Relaxed surfaces of Hg (Fm-3m)

Miller indices refer to the conventional cell with roughly a = 4.8 Å. A slab's termination, or an adsorbate's site, needn't be the most stable one. Unless it was free, the lattice is the bulk crystal's, which may come from another functional.

A (111) slab (Hg6), relaxed in r2SCAN:
6
Lattice="3.3893 0 0 -1.6946 2.9352 0 0 0 27.9767" pbc="T T F"
Hg 0 0 6.924
Hg 0 1.957 9.73
Hg 1.695 0.978 12.577
Hg 0 0 15.4
Hg 0 1.957 18.247
Hg 1.695 0.978 21.052

A (100) slab (Hg7), relaxed in r2SCAN:
7
Lattice="3.3893 0 0 0 3.3893 0 0 0 28.5195" pbc="T T F"
Hg 0 0 6.874
Hg 1.695 1.695 9.348
Hg 0 0 11.812
Hg 1.695 1.695 14.26
Hg 0 0 16.708
Hg 1.695 1.695 19.171
Hg 0 0 21.645
